Relaxed structures from a DFT study of F at the Σ5 (001) twist grain boundary in bcc Mo

They can include metastable forms and reference structures, such as a clean host or a free molecule. Learned potentials proposed many of the starting structures, and made any amorphous part.

A periodic cell (FMo164), relaxed in r2SCAN with the first 32 atoms held:
165
Lattice="9.9636 0 0 0 9.9636 0 -1.9842 1.9842 26.1971" pbc="T T T"
Mo 8.542 0.077 0
Mo 5.398 1.915 0
Mo 3.56 5.059 0
Mo 0.416 6.897 0
Mo 2.547 2.244 0.391
Mo 6.412 4.729 0.389
Mo 7.529 7.226 0.391
Mo 1.431 9.711 0.389
Mo 3.637 0.346 1.726
Mo 0.344 1.646 1.73
Mo 8.619 5.328 1.726
Mo 5.326 6.629 1.73
Mo 7.367 2.426 1.924
Mo 4.48 3.487 1.946
Mo 1.596 4.55 1.923
Mo 2.384 7.408 1.924
Mo 9.462 8.469 1.946
Mo 6.578 9.532 1.923
Mo 4.986 2.981 24.251
Mo 1.066 5.079 24.274
Mo 3.925 5.868 24.273
Mo 0.004 7.963 24.251
Mo 6.049 10.062 24.274
Mo -1.057 10.85 24.273
Mo 1.845 2.138 24.471
Mo -1.837 3.827 24.467
Mo 6.827 7.12 24.471
Mo 3.145 8.81 24.467
Mo 6.228 4.914 25.808
Mo -1.239 6.03 25.807
Mo 1.246 9.896 25.808
Mo 3.743 11.012 25.807
Mo 8.487 0.493 3.412
Mo 5.454 1.494 3.403
Mo 2.479 2.449 3.387
Mo 9.46 3.485 3.401
Mo 6.478 4.522 3.383
Mo 3.502 5.478 3.407
Mo 0.47 6.478 3.406
Mo 7.463 7.436 3.393
Mo 4.48 8.468 3.398
Mo 1.494 9.502 3.391
Mo 3.483 0.485 4.933
Mo 0.488 1.503 4.93
Mo 8.465 5.469 4.933
Mo 5.471 6.489 4.928
Mo 7.463 2.488 4.97
Mo 4.477 3.484 4.973
Mo 1.493 4.481 4.975
Mo 2.479 7.471 4.971
Mo 9.461 8.466 4.992
Mo 6.477 9.463 4.981
Mo 5.471 1.491 6.529
Mo 2.479 2.484 6.521
Mo 9.457 3.482 6.531
Mo 6.465 4.488 6.507
Mo 3.476 5.478 6.53
Mo 0.482 6.477 6.536
Mo 7.466 7.475 6.534
Mo 4.477 8.469 6.527
Mo 1.483 9.46 6.529
Mo 8.466 10.452 6.547
Mo 0.486 1.483 8.076
Mo 7.467 2.487 8.08
Mo 4.472 3.48 8.072
Mo 1.479 4.492 8.118
Mo 8.456 5.48 8.083
Mo 5.468 6.488 8.066
Mo 2.485 7.478 8.091
Mo -0.506 8.447 8.144
Mo 6.466 9.473 8.139
Mo 3.474 10.459 8.082
Mo 6.443 4.5 9.582
Mo 5.459 1.497 9.652
Mo 2.477 2.524 9.653
Mo -0.489 3.465 9.669
Mo 3.46 5.445 9.653
Mo 0.475 6.459 9.665
Mo 7.468 7.507 9.692
Mo 4.49 8.467 9.662
Mo 1.477 9.46 9.664
Mo 8.462 10.407 9.695
Mo 0.531 1.469 11.135
Mo 7.657 2.463 11.099
Mo 4.448 3.476 11.144
Mo 5.474 6.501 11.124
Mo 8.327 5.381 11.154
Mo 2.574 7.548 11.159
Mo 3.411 10.397 11.17
Mo 1.306 4.617 11.368
Mo -0.317 8.263 11.372
Mo 6.306 9.625 11.37
F 6.195 3.363 12.377
Mo 2.48 2.734 12.709
Mo 3.441 5.28 12.684
Mo 7.396 7.715 12.695
Mo 8.582 10.14 12.699
Mo 4.537 8.061 13.071
Mo 1.455 9.906 13.111
Mo -0.288 2.947 13.165
Mo 6.069 5.258 13.446
Mo -0.781 5.881 13.475
Mo 1.722 7.07 13.497
Mo 4.252 10.896 13.515
Mo 6.921 1.883 13.648
Mo 1.142 4.853 14.825
Mo -0.149 8.109 14.854
Mo 6.143 9.786 14.854
Mo 1.95 1.898 15.038
Mo 4.874 3.101 14.95
Mo 7.996 4.01 15.028
Mo 4.03 6.086 15.05
Mo 6.955 6.938 15.088
Mo 3.004 8.974 15.063
Mo -0.888 11.021 15.064
Mo 0.009 3.011 16.53
Mo 3.001 3.985 16.52
Mo -0.945 5.97 16.525
Mo 1.961 6.966 16.512
Mo 1.025 9.946 16.538
Mo 4.04 10.961 16.526
Mo 6.962 1.995 16.552
Mo 5.994 4.968 16.577
Mo 4.976 7.983 16.558
Mo 7.993 8.966 16.559
Mo 2.007 1.987 18.113
Mo 4.987 2.991 18.08
Mo 7.987 3.982 18.116
Mo 1.02 4.977 18.063
Mo 3.999 5.98 18.108
Mo 6.991 6.963 18.133
Mo 0.01 7.966 18.07
Mo 3 8.966 18.123
Mo 6.001 9.962 18.075
Mo -0.975 10.961 18.114
Mo 6.986 1.991 19.666
Mo 0.014 2.987 19.669
Mo 3 3.979 19.661
Mo 5.995 4.974 19.687
Mo -0.982 5.973 19.668
Mo 1.999 6.972 19.657
Mo 4.991 7.967 19.677
Mo 7.983 8.96 19.674
Mo 1.013 9.956 19.673
Mo 3.998 10.957 19.67
Mo 4.991 2.984 21.212
Mo 1.008 4.981 21.215
Mo 3.994 5.972 21.224
Mo 0.011 7.966 21.209
Mo 5.989 9.965 21.218
Mo -0.985 10.952 21.226
Mo 1.994 1.989 21.261
Mo 7.993 3.978 21.266
Mo 6.976 6.971 21.27
Mo 3.009 8.962 21.267
Mo 6.98 2.007 22.791
Mo 0.008 2.985 22.799
Mo 2.998 3.957 22.794
Mo 6.025 4.98 22.812
Mo -1.026 5.967 22.806
Mo 1.997 6.989 22.79
Mo 4.988 7.966 22.802
Mo 7.981 8.938 22.797
Mo 1.042 9.963 22.809
Mo 3.955 10.949 22.807

A periodic cell (FMo164), relaxed in r2SCAN with the first 32 atoms held:
165
Lattice="9.9636 0 0 0 9.9636 0 -1.9842 1.9842 26.1971" pbc="T T T"
Mo 8.542 0.077 0
Mo 5.398 1.915 0
Mo 3.56 5.059 0
Mo 0.416 6.897 0
Mo 2.547 2.244 0.391
Mo 6.412 4.729 0.389
Mo 7.529 7.226 0.391
Mo 1.431 9.711 0.389
Mo 3.637 0.346 1.726
Mo 0.344 1.646 1.73
Mo 8.619 5.328 1.726
Mo 5.326 6.629 1.73
Mo 7.367 2.426 1.924
Mo 4.48 3.487 1.946
Mo 1.596 4.55 1.923
Mo 2.384 7.408 1.924
Mo 9.462 8.469 1.946
Mo 6.578 9.532 1.923
Mo 4.986 2.981 24.251
Mo 1.066 5.079 24.274
Mo 3.925 5.868 24.273
Mo 0.004 7.963 24.251
Mo 6.049 10.062 24.274
Mo -1.057 10.85 24.273
Mo 1.845 2.138 24.471
Mo -1.837 3.827 24.467
Mo 6.827 7.12 24.471
Mo 3.145 8.81 24.467
Mo 6.228 4.914 25.808
Mo -1.239 6.03 25.807
Mo 1.246 9.896 25.808
Mo 3.743 11.012 25.807
Mo 8.493 0.498 3.404
Mo 5.459 1.499 3.403
Mo 2.487 2.456 3.393
Mo 9.468 3.487 3.402
Mo 6.482 4.522 3.387
Mo 3.51 5.476 3.411
Mo 0.479 6.48 3.407
Mo 7.471 7.433 3.39
Mo 4.484 8.468 3.395
Mo 1.502 9.506 3.389
Mo 3.493 0.489 4.93
Mo 0.501 1.507 4.93
Mo 8.476 5.47 4.932
Mo 5.481 6.484 4.929
Mo 7.473 2.493 4.973
Mo 4.488 3.487 4.989
Mo 1.504 4.484 4.983
Mo 2.49 7.472 4.973
Mo 9.472 8.47 4.984
Mo 6.487 9.465 4.964
Mo 8.482 0.5 6.528
Mo 5.481 1.497 6.53
Mo 2.494 2.494 6.539
Mo -0.488 3.495 6.533
Mo 6.481 4.484 6.522
Mo 3.496 5.471 6.542
Mo 0.507 6.476 6.536
Mo 7.485 7.469 6.523
Mo 4.494 8.465 6.511
Mo 1.502 9.472 6.527
Mo 0.506 1.507 8.075
Mo 7.484 2.492 8.089
Mo 4.495 3.475 8.142
Mo 1.503 4.502 8.143
Mo 8.473 5.473 8.084
Mo 5.488 6.465 8.067
Mo 2.501 7.47 8.091
Mo -0.481 8.458 8.12
Mo 6.489 9.469 8.071
Mo 3.491 10.464 8.073
Mo 4.518 8.451 9.588
Mo 5.502 1.49 9.653
Mo 2.497 2.542 9.692
Mo -0.48 3.49 9.668
Mo 6.471 4.482 9.656
Mo 3.491 5.442 9.696
Mo 0.522 6.494 9.664
Mo 7.5 7.504 9.651
Mo 1.488 9.487 9.664
Mo 8.484 10.425 9.657
Mo 0.468 1.519 11.136
Mo 5.489 6.448 11.126
Mo 6.516 9.472 11.146
Mo 3.304 10.486 11.102
Mo 7.548 2.552 11.168
Mo 8.387 5.402 11.16
Mo 2.635 7.567 11.152
Mo 4.659 3.322 11.369
Mo 1.312 4.691 11.377
Mo -0.307 8.333 11.365
F 4.768 9.589 12.378
Mo 2.377 2.812 12.696
Mo 3.566 5.23 12.697
Mo 7.524 7.67 12.684
Mo 8.483 10.217 12.71
Mo -0.455 3.045 13.109
Mo 6.429 4.89 13.074
Mo 1.29 10.003 13.169
Mo 4.893 7.69 13.437
Mo 6.714 2.054 13.515
Mo -0.719 5.879 13.5
Mo 1.784 7.07 13.471
Mo 4.045 1.105 13.652
Mo 1.154 4.837 14.848
Mo -0.138 8.093 14.829
Mo 4.823 3.163 14.859
Mo 6.091 9.845 14.948
Mo 6.936 6.861 15.049
Mo 2.971 8.939 15.028
Mo -0.949 11.047 15.039
Mo 1.891 1.927 15.063
Mo 7.963 3.975 15.063
Mo 4.012 6.011 15.086
Mo 6.927 1.985 16.521
Mo -0.022 3.002 16.531
Mo -0.958 5.982 16.517
Mo 1.948 6.977 16.52
Mo 7.965 8.961 16.52
Mo 0.994 9.936 16.534
Mo 2.975 3.981 16.56
Mo 5.991 4.964 16.562
Mo 4.973 7.979 16.571
Mo 4.003 10.951 16.556
Mo 1.98 1.982 18.121
Mo 4.965 2.984 18.071
Mo 7.968 3.976 18.123
Mo 0.992 4.981 18.073
Mo 3.978 5.979 18.125
Mo 6.97 6.963 18.115
Mo -0.019 7.969 18.06
Mo 2.98 8.96 18.116
Mo 5.979 9.956 18.083
Mo -1.002 10.956 18.105
Mo 6.967 1.989 19.661
Mo -0.007 2.987 19.667
Mo 2.984 3.977 19.673
Mo 5.979 4.976 19.682
Mo -0.999 5.974 19.666
Mo 1.983 6.973 19.659
Mo 4.975 7.969 19.681
Mo 7.968 8.958 19.66
Mo 0.994 9.956 19.673
Mo 3.978 10.955 19.675
Mo 4.98 2.984 21.21
Mo 0.995 4.981 21.216
Mo 3.982 5.968 21.229
Mo -0.004 7.965 21.208
Mo 5.978 9.963 21.22
Mo -0.999 10.949 21.221
Mo 1.98 1.988 21.266
Mo 7.981 3.975 21.267
Mo 6.964 6.968 21.264
Mo 2.997 8.958 21.265
Mo 6.974 2.008 22.79
Mo 0.001 2.982 22.799
Mo 2.993 3.957 22.797
Mo 6.02 4.981 22.812
Mo -1.032 5.967 22.807
Mo 1.992 6.989 22.79
Mo 4.984 7.965 22.801
Mo 7.976 8.939 22.794
Mo 1.036 9.961 22.809
Mo 3.948 10.948 22.807

A periodic cell (FMo164), relaxed in r2SCAN with the first 32 atoms held:
165
Lattice="9.9636 0 0 0 9.9636 0 -1.9842 1.9842 26.1971" pbc="T T T"
Mo 8.542 0.077 0
Mo 5.398 1.915 0
Mo 3.56 5.059 0
Mo 0.416 6.897 0
Mo 2.547 2.244 0.391
Mo 6.412 4.729 0.389
Mo 7.529 7.226 0.391
Mo 1.431 9.711 0.389
Mo 3.637 0.346 1.726
Mo 0.344 1.646 1.73
Mo 8.619 5.328 1.726
Mo 5.326 6.629 1.73
Mo 7.367 2.426 1.924
Mo 4.48 3.487 1.946
Mo 1.596 4.55 1.923
Mo 2.384 7.408 1.924
Mo 9.462 8.469 1.946
Mo 6.578 9.532 1.923
Mo 4.986 2.981 24.251
Mo 1.066 5.079 24.274
Mo 3.925 5.868 24.273
Mo 0.004 7.963 24.251
Mo 6.049 10.062 24.274
Mo -1.057 10.85 24.273
Mo 1.845 2.138 24.471
Mo -1.837 3.827 24.467
Mo 6.827 7.12 24.471
Mo 3.145 8.81 24.467
Mo 6.228 4.914 25.808
Mo -1.239 6.03 25.807
Mo 1.246 9.896 25.808
Mo 3.743 11.012 25.807
Mo 8.484 0.5 3.416
Mo 5.453 1.5 3.404
Mo 2.478 2.457 3.389
Mo 9.459 3.492 3.401
Mo 6.476 4.53 3.386
Mo 3.502 5.486 3.406
Mo 0.467 6.485 3.405
Mo 7.461 7.445 3.397
Mo 4.479 8.474 3.399
Mo 1.493 9.509 3.391
Mo 3.478 0.497 4.934
Mo 0.482 1.515 4.93
Mo 8.46 5.481 4.934
Mo 5.467 6.501 4.932
Mo 7.458 2.5 4.972
Mo 4.475 3.498 4.968
Mo 1.486 4.496 4.977
Mo 2.475 7.487 4.97
Mo 9.455 8.479 4.995
Mo 6.472 9.473 4.984
Mo 5.464 1.509 6.531
Mo 2.469 2.504 6.52
Mo 9.448 3.501 6.529
Mo 6.459 4.507 6.516
Mo 3.469 5.499 6.526
Mo 0.475 6.497 6.53
Mo 7.459 7.494 6.54
Mo 4.472 8.486 6.529
Mo 1.475 9.481 6.529
Mo 8.458 0.51 6.553
Mo 0.467 1.506 8.076
Mo 7.449 2.511 8.084
Mo 4.462 3.503 8.053
Mo 1.463 4.512 8.118
Mo 8.438 5.497 8.089
Mo 5.46 6.503 8.074
Mo 2.475 7.501 8.088
Mo -0.514 8.475 8.149
Mo 6.457 9.5 8.149
Mo 3.465 10.483 8.087
Mo 2.462 2.555 9.635
Mo 6.432 4.509 9.637
Mo 3.45 5.478 9.641
Mo 0.475 6.495 9.646
Mo 5.45 1.53 9.665
Mo -0.508 3.499 9.671
Mo 7.465 7.539 9.699
Mo 4.486 8.498 9.671
Mo 1.471 9.491 9.663
Mo 8.444 10.442 9.709
Mo 4.455 3.474 11.05
Mo 0.506 1.503 11.126
Mo 7.571 2.541 11.13
Mo 5.467 6.516 11.129
Mo 8.32 5.427 11.173
Mo 2.578 7.582 11.154
Mo 3.381 10.435 11.198
Mo 1.286 4.669 11.361
Mo -0.292 8.275 11.372
Mo 6.265 9.667 11.387
Mo 2.368 2.761 12.676
Mo 3.431 5.329 12.679
Mo 7.418 7.772 12.691
Mo 8.572 10.183 12.663
F 5.279 3.221 12.998
Mo 6.409 5.067 13.12
Mo 1.406 9.933 13.124
Mo -0.304 2.985 13.177
Mo 4.633 7.991 13.167
Mo -0.75 5.902 13.472
Mo 1.762 7.065 13.495
Mo 6.932 1.93 13.55
Mo 4.223 10.764 13.553
Mo 1.154 4.843 14.831
Mo -0.138 8.093 14.847
Mo 6.167 9.778 14.862
Mo 1.976 1.88 15.021
Mo 8.017 3.976 15.043
Mo 4.066 6.042 15.027
Mo 6.94 6.845 15.023
Mo 4.94 3.001 15.09
Mo 3.017 8.951 15.055
Mo -0.885 11.014 15.051
Mo 0.03 2.99 16.526
Mo 3.023 3.953 16.516
Mo 6.013 4.931 16.548
Mo -0.937 5.958 16.514
Mo 1.98 6.946 16.507
Mo 5.003 7.955 16.533
Mo 8.006 8.944 16.537
Mo 1.035 9.926 16.534
Mo 6.976 1.965 16.552
Mo 4.05 10.934 16.556
Mo 2.018 1.97 18.11
Mo 4.999 2.966 18.124
Mo 8 3.96 18.118
Mo 1.03 4.963 18.057
Mo 4.011 5.952 18.103
Mo 6.999 6.943 18.107
Mo 0.014 7.948 18.058
Mo 3.009 8.935 18.119
Mo 6.013 9.932 18.076
Mo -0.961 10.938 18.112
Mo 6.997 1.972 19.669
Mo 0.021 2.972 19.668
Mo 3.007 3.966 19.66
Mo 6.005 4.96 19.678
Mo -0.972 5.958 19.661
Mo 2.011 6.959 19.651
Mo 5 7.949 19.67
Mo 7.993 8.94 19.665
Mo 1.018 9.94 19.67
Mo 4.004 10.937 19.674
Mo 4.998 2.976 21.223
Mo 1.012 4.971 21.213
Mo 4 5.96 21.222
Mo 0.016 7.955 21.203
Mo 5.996 9.952 21.217
Mo -0.979 10.94 21.226
Mo 1.998 1.978 21.262
Mo 7.999 3.968 21.265
Mo 6.981 6.96 21.262
Mo 3.015 8.947 21.268
Mo 6.985 2.002 22.791
Mo 0.011 2.979 22.799
Mo 3.001 3.953 22.793
Mo 6.029 4.976 22.811
Mo -1.021 5.961 22.803
Mo 2 6.985 22.784
Mo 4.991 7.959 22.798
Mo 7.984 8.932 22.793
Mo 1.045 9.958 22.808
Mo 3.958 10.942 22.807

A periodic cell (FMo164), relaxed in r2SCAN with the first 32 atoms held:
165
Lattice="9.9636 0 0 0 9.9636 0 -1.9842 1.9842 26.1971" pbc="T T T"
Mo 8.542 0.077 0
Mo 5.398 1.915 0
Mo 3.56 5.059 0
Mo 0.416 6.897 0
Mo 2.547 2.244 0.391
Mo 6.412 4.729 0.389
Mo 7.529 7.226 0.391
Mo 1.431 9.711 0.389
Mo 3.637 0.346 1.726
Mo 0.344 1.646 1.73
Mo 8.619 5.328 1.726
Mo 5.326 6.629 1.73
Mo 7.367 2.426 1.924
Mo 4.48 3.487 1.946
Mo 1.596 4.55 1.923
Mo 2.384 7.408 1.924
Mo 9.462 8.469 1.946
Mo 6.578 9.532 1.923
Mo 4.986 2.981 24.251
Mo 1.066 5.079 24.274
Mo 3.925 5.868 24.273
Mo 0.004 7.963 24.251
Mo 6.049 10.062 24.274
Mo -1.057 10.85 24.273
Mo 1.845 2.138 24.471
Mo -1.837 3.827 24.467
Mo 6.827 7.12 24.471
Mo 3.145 8.81 24.467
Mo 6.228 4.914 25.808
Mo -1.239 6.03 25.807
Mo 1.246 9.896 25.808
Mo 3.743 11.012 25.807
Mo 8.495 0.492 3.405
Mo 5.46 1.493 3.405
Mo 2.489 2.447 3.396
Mo 9.469 3.482 3.403
Mo 6.483 4.515 3.388
Mo 3.51 5.469 3.414
Mo 0.48 6.473 3.406
Mo 7.471 7.425 3.389
Mo 4.484 8.46 3.398
Mo 1.504 9.497 3.389
Mo 3.498 0.477 4.933
Mo 0.507 1.494 4.929
Mo 8.479 5.457 4.93
Mo 5.484 6.472 4.932
Mo 7.478 2.481 4.975
Mo 4.492 3.476 4.993
Mo 1.508 4.471 4.987
Mo 2.495 7.458 4.976
Mo 9.478 8.456 4.985
Mo 6.489 9.452 4.958
Mo 5.488 1.48 6.532
Mo 2.501 2.474 6.544
Mo -0.481 3.474 6.534
Mo 6.486 4.468 6.525
Mo 3.502 5.452 6.549
Mo 0.513 6.456 6.53
Mo 7.491 7.449 6.519
Mo 4.5 8.446 6.521
Mo 1.51 9.453 6.524
Mo 8.491 10.444 6.527
Mo 0.524 1.483 8.076
Mo 7.492 2.468 8.095
Mo 1.509 4.474 8.146
Mo 8.48 5.45 8.082
Mo 5.495 6.449 8.075
Mo 2.519 7.453 8.096
Mo -0.467 8.437 8.121
Mo 6.498 9.446 8.051
Mo 3.507 10.438 8.077
Mo 4.501 3.448 8.152
Mo 0.52 6.457 9.646
Mo 7.509 7.471 9.639
Mo 4.528 8.441 9.643
Mo 8.497 10.395 9.638
Mo 5.509 1.457 9.667
Mo 2.515 2.507 9.706
Mo -0.474 3.459 9.669
Mo 6.474 4.452 9.666
Mo 3.494 5.409 9.703
Mo 1.505 9.452 9.665
Mo 0.492 1.484 11.127
Mo 5.493 6.435 11.13
Mo 6.505 9.476 11.051
Mo 3.387 10.405 11.135
Mo 7.577 2.513 11.197
Mo 8.381 5.366 11.157
Mo 2.637 7.522 11.17
Mo 4.694 3.284 11.382
Mo 1.287 4.677 11.378
Mo -0.291 8.28 11.356
Mo 2.39 2.767 12.662
Mo 3.543 5.177 12.695
Mo 7.531 7.618 12.678
Mo 8.597 10.188 12.677
F 5.689 9.724 13.002
Mo -0.403 3.015 13.124
Mo 4.554 7.884 13.117
Mo 6.333 4.953 13.164
Mo 1.309 9.961 13.176
Mo -0.758 5.883 13.5
Mo 1.752 7.047 13.47
Mo 4.038 1.057 13.552
Mo 6.744 2.186 13.551
Mo 1.142 4.851 14.842
Mo -0.152 8.104 14.835
Mo 4.8 3.168 14.867
Mo 1.89 1.931 15.05
Mo 4.028 6.101 15.022
Mo 6.901 6.903 15.026
Mo 2.95 8.972 15.043
Mo -0.974 11.065 15.021
Mo 7.952 3.997 15.055
Mo 6.025 9.945 15.092
Mo -0.032 3.02 16.529
Mo 2.961 4.001 16.537
Mo 5.964 4.991 16.537
Mo -0.977 6 16.512
Mo 1.939 6.987 16.51
Mo 4.953 8.015 16.543
Mo 7.944 8.992 16.517
Mo 0.973 9.956 16.53
Mo 6.917 2.01 16.552
Mo 3.989 10.98 16.556
Mo 1.968 2.004 18.119
Mo 4.955 3.014 18.072
Mo 7.959 4.007 18.119
Mo 0.988 4.998 18.061
Mo 3.969 6 18.099
Mo 6.957 6.991 18.11
Mo -0.028 7.983 18.054
Mo 2.968 8.982 18.118
Mo 5.967 9.981 18.128
Mo -1.012 10.973 18.102
Mo 6.961 2.008 19.665
Mo -0.011 3.002 19.665
Mo 2.975 3.997 19.664
Mo 5.971 4.993 19.675
Mo -1.01 5.987 19.66
Mo 1.973 6.987 19.652
Mo 4.965 7.983 19.673
Mo 7.961 8.972 19.66
Mo 0.986 9.97 19.673
Mo 3.968 10.975 19.678
Mo 4.973 2.997 21.209
Mo 0.988 4.992 21.211
Mo 3.976 5.98 21.22
Mo -0.006 7.977 21.206
Mo 5.969 9.973 21.232
Mo -1.004 10.962 21.222
Mo 1.975 1.999 21.266
Mo 7.974 3.989 21.268
Mo 6.959 6.98 21.261
Mo 2.992 8.968 21.265
Mo 6.972 2.014 22.79
Mo 0 2.988 22.797
Mo 2.991 3.963 22.792
Mo 6.015 4.988 22.809
Mo -1.036 5.972 22.803
Mo 1.988 6.993 22.787
Mo 4.98 7.968 22.8
Mo 7.973 8.944 22.792
Mo 1.033 9.967 22.809
Mo 3.943 10.954 22.808

A periodic cell (FMo164), relaxed in r2SCAN with the first 32 atoms held:
165
Lattice="9.9636 0 0 0 9.9636 0 -1.9842 1.9842 26.1971" pbc="T T T"
Mo 8.542 0.077 0
Mo 5.398 1.915 0
Mo 3.56 5.059 0
Mo 0.416 6.897 0
Mo 2.547 2.244 0.391
Mo 6.412 4.729 0.389
Mo 7.529 7.226 0.391
Mo 1.431 9.711 0.389
Mo 3.637 0.346 1.726
Mo 0.344 1.646 1.73
Mo 8.619 5.328 1.726
Mo 5.326 6.629 1.73
Mo 7.367 2.426 1.924
Mo 4.48 3.487 1.946
Mo 1.596 4.55 1.923
Mo 2.384 7.408 1.924
Mo 9.462 8.469 1.946
Mo 6.578 9.532 1.923
Mo 4.986 2.981 24.251
Mo 1.066 5.079 24.274
Mo 3.925 5.868 24.273
Mo 0.004 7.963 24.251
Mo 6.049 10.062 24.274
Mo -1.057 10.85 24.273
Mo 1.845 2.138 24.471
Mo -1.837 3.827 24.467
Mo 6.827 7.12 24.471
Mo 3.145 8.81 24.467
Mo 6.228 4.914 25.808
Mo -1.239 6.03 25.807
Mo 1.246 9.896 25.808
Mo 3.743 11.012 25.807
Mo 8.484 0.5 3.414
Mo 5.453 1.5 3.404
Mo 2.478 2.456 3.388
Mo 9.458 3.491 3.4
Mo 6.476 4.53 3.385
Mo 3.501 5.485 3.406
Mo 0.467 6.484 3.404
Mo 7.46 7.444 3.395
Mo 4.479 8.474 3.398
Mo 1.493 9.509 3.389
Mo 3.478 0.497 4.932
Mo 0.482 1.514 4.929
Mo 8.459 5.48 4.933
Mo 5.467 6.499 4.932
Mo 7.458 2.499 4.972
Mo 4.475 3.497 4.968
Mo 1.486 4.495 4.977
Mo 2.476 7.485 4.968
Mo 9.455 8.477 4.993
Mo 6.471 9.472 4.983
Mo 8.458 0.509 6.548
Mo 5.463 1.507 6.531
Mo 2.47 2.503 6.518
Mo 9.448 3.5 6.528
Mo 6.458 4.505 6.517
Mo 3.469 5.498 6.526
Mo 0.474 6.494 6.528
Mo 7.458 7.492 6.537
Mo 4.472 8.485 6.527
Mo 1.475 9.48 6.524
Mo 0.467 1.506 8.072
Mo 7.449 2.509 8.088
Mo 4.463 3.502 8.056
Mo 1.464 4.508 8.118
Mo 8.439 5.495 8.091
Mo 5.46 6.5 8.075
Mo 2.477 7.496 8.085
Mo -0.515 8.473 8.145
Mo 6.458 9.496 8.145
Mo 3.465 10.481 8.084
Mo 2.468 2.552 9.635
Mo 6.426 4.51 9.644
Mo 3.448 5.479 9.64
Mo 0.469 6.494 9.644
Mo 5.455 1.525 9.664
Mo -0.51 3.497 9.669
Mo 7.461 7.53 9.692
Mo 4.488 8.491 9.667
Mo 1.465 9.482 9.651
Mo 8.445 10.437 9.699
Mo 0.501 1.49 11.116
Mo 7.565 2.559 11.143
Mo 4.47 3.479 11.062
Mo 5.47 6.515 11.135
Mo 8.321 5.414 11.179
Mo 2.575 7.569 11.155
Mo 3.371 10.414 11.179
Mo 1.283 4.676 11.351
Mo -0.311 8.271 11.368
Mo 6.297 9.647 11.366
Mo 2.323 2.762 12.653
Mo 3.444 5.315 12.686
Mo 7.4 7.748 12.696
Mo 8.582 10.183 12.662
F 5.049 2.78 12.998
Mo 4.543 8.063 13.093
Mo 1.438 9.906 13.127
Mo -0.266 2.966 13.204
Mo 6.33 5.081 13.191
Mo 6.957 1.95 13.537
Mo -0.757 5.896 13.471
Mo 1.742 7.057 13.494
Mo 4.236 10.755 13.512
Mo 1.151 4.836 14.833
Mo -0.145 8.092 14.847
Mo 6.165 9.773 14.869
Mo 1.991 1.879 15.026
Mo 8.006 3.978 15.023
Mo 4.061 6.033 15.022
Mo 6.93 6.848 15.019
Mo 4.957 3.01 15.109
Mo 3.004 8.943 15.073
Mo -0.88 11.006 15.054
Mo 6.977 1.97 16.548
Mo 0.027 2.989 16.524
Mo 3.027 3.954 16.517
Mo -0.941 5.957 16.513
Mo 1.975 6.944 16.512
Mo 5.001 7.952 16.53
Mo 7.999 8.944 16.541
Mo 1.032 9.927 16.538
Mo 6.011 4.934 16.553
Mo 4.056 10.932 16.55
Mo 2.018 1.969 18.113
Mo 4.999 2.967 18.131
Mo 7.999 3.962 18.114
Mo 1.028 4.961 18.057
Mo 4.009 5.954 18.104
Mo 6.999 6.947 18.113
Mo 0.015 7.947 18.059
Mo 3.008 8.938 18.125
Mo 6.011 9.936 18.078
Mo -0.962 10.94 18.114
Mo 6.998 1.973 19.668
Mo 0.022 2.974 19.668
Mo 3.007 3.967 19.66
Mo 6.005 4.961 19.678
Mo -0.974 5.958 19.662
Mo 2.008 6.96 19.653
Mo 4.999 7.95 19.669
Mo 7.992 8.94 19.666
Mo 1.016 9.942 19.671
Mo 4.004 10.938 19.677
Mo 4.997 2.975 21.226
Mo 1.01 4.971 21.214
Mo 3.999 5.96 21.223
Mo 0.015 7.955 21.204
Mo 5.995 9.952 21.219
Mo -0.979 10.941 21.227
Mo 1.998 1.978 21.263
Mo 7.997 3.968 21.264
Mo 6.98 6.96 21.266
Mo 3.015 8.947 21.269
Mo 6.985 2.002 22.791
Mo 0.011 2.979 22.799
Mo 3 3.953 22.793
Mo 6.028 4.976 22.811
Mo -1.022 5.961 22.803
Mo 1.999 6.985 22.785
Mo 4.991 7.959 22.798
Mo 7.983 8.932 22.793
Mo 1.044 9.958 22.807
Mo 3.957 10.942 22.809
